Relaxed structures from a DFT study of the aqueous cleavage of the Si-Ge bond of Si(GeH3)(OH)2-GeH3 (a cluster model of SiGe) by water (helped by NH3); 3 further explicit waters

They can include metastable forms and fragments. Learned potentials proposed many of the starting structures.

The reactants' complex (2 Ge, 19 H, 1 N, 6 O and 1 Si atoms, singlet), relaxed in B3LYP-D4 in a continuum of water:
29
pbc="F F F"
O -0.444 0.297 -0.044
Si 1.082 0.733 -0.334
O 1.218 2.232 -1.049
Ge 2.095 -0.894 -1.796
Ge 2.335 0.911 1.708
O -1.553 -2.358 2.75
N -1.5 0.474 2.395
O -2.149 0.802 -2.007
O -0.297 2.312 -3.331
O -0.964 -2.319 0.086
H -1.532 0.573 -1.247
H 0.736 2.33 -1.91
H 3.592 -0.622 -2.085
H 1.388 -0.955 -3.174
H 2.02 -2.327 -1.209
H 3.799 1.362 1.496
H 1.694 1.916 2.7
H 2.389 -0.452 2.439
H -2.418 -2.778 2.87
H -1.349 -2.454 1.784
H -1.599 -0.522 2.69
H -1.083 0.481 1.402
H -0.877 0.967 3.043
H -2.363 -0.046 -2.424
H -0.146 -2.774 -0.164
H 0.112 1.782 -4.032
H -1.022 1.741 -2.966
H -0.747 -1.344 0.006
H -2.417 0.93 2.404

The products' complex (2 Ge, 19 H, 1 N, 6 O and 1 Si atoms, singlet), relaxed in B3LYP-D4 in a continuum of water:
29
pbc="F F F"
O -0.156 0.502 0.319
Si 0.097 0.809 -1.233
O -0.411 -0.419 -2.22
Ge -0.942 2.861 -1.89
Ge 1.864 -2.81 0.172
O -1.579 2.268 1.778
N 1.763 0.526 2.1
O -2.468 -1.976 -1.331
O -1.646 -1.482 1.211
O 1.705 1.041 -1.606
H 2.607 0.075 1.732
H -1.191 -0.957 -1.929
H -0.631 3.27 -3.35
H -0.514 4.052 -0.998
H -2.483 2.77 -1.781
H 2.8 -4.031 0.224
H 0.725 -3.075 -0.824
H 2.667 -1.575 -0.272
H -1.452 3.125 1.347
H -1.059 1.631 1.217
H 1.455 0.014 2.933
H 1.99 1.489 2.369
H 0.977 0.519 1.344
H -3.345 -1.578 -1.448
H -2.262 -1.871 -0.366
H -1.055 -0.735 0.889
H -1.032 -2.175 1.498
H 2.298 0.286 -1.459
H 1.28 -2.556 1.573

An intermediate (2 Ge, 19 H, 1 N, 6 O and 1 Si atoms, singlet), relaxed in B3LYP-D4 in a continuum of water:
29
pbc="F F F"
O 0.853 -0.764 0.304
Si -0.796 -0.397 0.257
O -1.249 -2.063 0.626
Ge -1.817 0.534 2.223
Ge -1.905 -0.35 -1.874
O 0.946 -3.44 1.311
N 1.501 2.398 1.716
O -0.163 1.51 -0.159
O 1.058 1.754 -2.57
O 2.358 -0.561 -1.975
H 1.052 -1.669 0.628
H -2.196 -2.23 0.742
H -0.997 0.151 3.481
H -3.228 -0.07 2.438
H -1.979 2.072 2.25
H -1.08 -1.136 -2.925
H -2.17 1.05 -2.474
H -3.276 -1.067 -1.786
H 0.014 -3.179 1.109
H 1.178 -4.092 0.633
H 1.451 3.407 1.879
H 1.289 1.945 2.608
H 2.477 2.181 1.5
H 0.278 1.631 -1.043
H 0.496 1.875 0.548
H 0.395 1.603 -3.261
H 1.56 0.902 -2.502
H 1.827 -0.679 -1.149
H 2.121 -1.316 -2.535

An intermediate (2 Ge, 19 H, 1 N, 6 O and 1 Si atoms, singlet), relaxed in B3LYP-D4 in a continuum of water:
29
pbc="F F F"
O 1.316 -0.181 -1.324
Si 0.108 -1.293 -1.468
O -0.292 -1.517 -3.055
Ge 0.894 -3.251 -0.362
Ge -1.434 -0.919 2.457
O -1.595 2.013 -0.989
N 1.658 0.826 1.34
O -0.586 2.506 1.543
O -1.312 -0.737 -0.84
O 0.811 2.257 -2.279
H 1.184 0.718 -1.747
H 0.415 -1.752 -3.676
H 1.981 -3.953 -1.205
H 1.509 -2.89 1.005
H -0.253 -4.254 -0.129
H -1.808 0.482 3.153
H -2.15 -1.813 3.569
H 0.019 -0.996 3.129
H -2.463 2.323 -1.288
H -1.013 2.391 0.662
H 2.556 1.277 1.54
H 1.66 0.43 0.378
H 1.492 0.071 2.017
H -1.113 1.947 2.143
H 0.872 1.52 1.421
H -1.426 -0.844 0.159
H -1.638 1.027 -0.989
H 0.716 2.301 -3.242
H -0.109 2.312 -1.923

An intermediate (2 Ge, 19 H, 1 N, 6 O and 1 Si atoms, singlet), relaxed in B3LYP-D4 in a continuum of water:
29
pbc="F F F"
O 0.696 -0.849 -2.081
Si 0.417 -1.181 -0.344
O 1.604 -0.045 0.137
Ge 1.088 -3.501 -0.545
Ge -0.168 -1.416 2.102
O -1.224 -0.765 -0.594
N -2.4 1.446 0.621
O 1.155 2.119 1.732
O 0.312 1.795 -2.619
O -0.419 3.175 -0.316
H 1.546 -1.161 -2.424
H 2.099 0.338 -0.606
H -0.13 -4.405 -0.88
H 2.139 -3.798 -1.652
H 1.675 -4.082 0.769
H 1.025 -1.75 3.06
H -0.82 -0.173 2.808
H -1.19 -2.556 2.439
H -2.057 0.54 0.221
H -1.446 -0.649 -1.533
H -1.751 2.2 0.277
H -2.369 1.401 1.645
H -3.36 1.633 0.317
H 1.335 1.292 1.22
H 0.546 1.839 2.432
H 1.132 2.142 -3.002
H 0.488 0.829 -2.465
H 0.198 2.896 0.4
H -0.118 2.687 -1.12
